Relaxed surfaces of MnO (Fm-3m)

Miller indices refer to the conventional cell with roughly a = 4.4 Å. A slab's termination, or an adsorbate's site, needn't be the most stable one. Unless it was free, the lattice is the bulk crystal's, which may come from another functional.

A (100) slab with H2O added as an adsorbate (H2Mn16O17), relaxed in r2SCAN+U with the first 8 atoms held:
35
Lattice="-6.3237 0 0 -3.1618 -6.2396 0 0 0 20.9416" pbc="T T F"
O -7.912 -4.67 5.908
O -4.75 -4.671 5.908
Mn -6.332 -3.122 5.924
Mn -3.17 -3.122 5.924
O -4.738 -1.55 5.909
O -1.576 -1.551 5.91
Mn -3.167 -0.002 5.924
Mn -0.005 -0.002 5.924
O -6.323 -6.184 8.112
O -3.16 -6.187 8.112
Mn -7.904 -4.625 8.107
Mn -4.74 -4.625 8.103
O -6.324 -3.071 8.113
O -3.16 -3.071 8.113
Mn -4.741 -1.512 8.107
Mn -1.579 -1.508 8.106
Mn -6.323 -6.149 10.321
Mn -3.146 -6.142 10.326
O -7.905 -4.585 10.345
O -4.735 -4.583 10.327
Mn -6.324 -3.037 10.337
Mn -3.151 -3.039 10.346
O -4.735 -1.473 10.319
O -1.587 -1.475 10.316
O -6.279 -6.114 12.522
O -3.16 -6.117 12.502
Mn -4.73 -4.54 12.5
O -6.335 -2.973 12.524
Mn -4.756 -1.41 12.507
Mn -1.559 -1.403 12.484
Mn -7.833 -4.615 12.599
O -3.232 -2.928 12.59
H -2.663 -3.37 14.166
O -2.1 -3.968 14.732
H -7.725 -3.415 15.095

A (100) slab with H2O added as an adsorbate (H2Mn16O17), relaxed in r2SCAN+U with the first 8 atoms held:
35
Lattice="-6.3237 0 0 -3.1618 -6.2396 0 0 0 20.9416" pbc="T T F"
O -7.912 -4.67 5.908
O -4.75 -4.671 5.908
Mn -6.332 -3.122 5.924
Mn -3.17 -3.122 5.924
O -4.738 -1.55 5.909
O -1.576 -1.551 5.91
Mn -3.167 -0.002 5.924
Mn -0.005 -0.002 5.924
O -6.329 -6.185 8.113
O -3.165 -6.188 8.113
Mn -7.911 -4.626 8.108
Mn -4.747 -4.625 8.104
O -6.33 -3.071 8.113
O -3.166 -3.071 8.114
Mn -4.747 -1.512 8.107
Mn -1.586 -1.509 8.106
Mn -6.332 -6.149 10.323
Mn -3.154 -6.144 10.327
O -7.915 -4.587 10.347
O -4.743 -4.585 10.327
Mn -6.336 -3.038 10.337
Mn -3.162 -3.04 10.347
O -4.742 -1.476 10.321
O -1.596 -1.477 10.316
O -6.28 -6.117 12.523
O -3.161 -6.125 12.504
Mn -4.742 -4.542 12.499
O -6.356 -2.979 12.526
Mn -4.773 -1.413 12.509
Mn -1.575 -1.404 12.484
Mn -7.844 -4.615 12.606
O -3.252 -2.936 12.593
H -2.704 -3.381 14.176
O -2.152 -3.989 14.741
H -7.807 -3.438 15.159

A (100) slab with NH3 added as an adsorbate (H3Mn16NO16), relaxed in r2SCAN+U with the first 8 atoms held:
36
Lattice="-6.3237 0 0 -3.1618 -6.2396 0 0 0 20.9416" pbc="T T F"
O -7.912 -4.67 5.908
O -4.75 -4.671 5.908
Mn -6.332 -3.122 5.924
Mn -3.17 -3.122 5.924
O -4.738 -1.55 5.909
O -1.576 -1.551 5.91
Mn -3.167 -0.002 5.924
Mn -0.005 -0.002 5.924
O -6.325 -6.185 8.112
O -3.164 -6.186 8.113
Mn -7.909 -4.626 8.103
Mn -4.745 -4.628 8.107
O -6.326 -3.07 8.113
O -3.166 -3.069 8.113
Mn -4.745 -1.503 8.107
Mn -1.583 -1.507 8.105
Mn -6.317 -6.143 10.333
Mn -3.174 -6.145 10.341
O -7.909 -4.589 10.321
O -4.742 -4.591 10.345
Mn -6.32 -3.035 10.33
Mn -3.173 -3.038 10.334
O -4.742 -1.471 10.316
O -1.582 -1.466 10.317
O -6.357 -6.118 12.53
O -3.138 -6.137 12.543
Mn -7.911 -4.531 12.481
O -6.333 -2.969 12.525
O -3.12 -2.961 12.536
Mn -4.738 -1.417 12.489
Mn -1.582 -1.411 12.485
Mn -4.779 -4.523 12.609
H -3.752 -5.433 14.871
N -4.4 -4.652 14.87
H -3.895 -3.82 15.15
H -5.141 -4.832 15.535

A (100) slab with NH3 added as an adsorbate (H3Mn16NO16), relaxed in r2SCAN+U with the first 8 atoms held:
36
Lattice="-6.3237 0 0 -3.1618 -6.2396 0 0 0 20.9416" pbc="T T F"
O -7.912 -4.67 5.908
O -4.75 -4.671 5.908
Mn -6.332 -3.122 5.924
Mn -3.17 -3.122 5.924
O -4.738 -1.55 5.909
O -1.576 -1.551 5.91
Mn -3.167 -0.002 5.924
Mn -0.005 -0.002 5.924
O -6.327 -6.187 8.113
O -3.166 -6.187 8.114
Mn -7.911 -4.629 8.103
Mn -4.747 -4.63 8.107
O -6.327 -3.072 8.113
O -3.167 -3.07 8.113
Mn -4.748 -1.504 8.107
Mn -1.585 -1.508 8.105
Mn -6.32 -6.145 10.337
Mn -3.177 -6.146 10.344
O -7.911 -4.593 10.322
O -4.745 -4.595 10.345
Mn -6.322 -3.038 10.329
Mn -3.175 -3.039 10.331
O -4.746 -1.474 10.316
O -1.583 -1.469 10.317
O -6.349 -6.127 12.533
Mn -7.917 -4.536 12.483
O -6.352 -2.975 12.525
O -3.14 -2.97 12.531
Mn -4.743 -1.422 12.491
Mn -1.588 -1.417 12.482
O -3.129 -6.143 12.552
Mn -4.783 -4.506 12.612
H -3.752 -5.55 14.723
N -4.469 -4.842 14.862
H -5.236 -5.252 15.379
H -4.076 -4.081 15.403
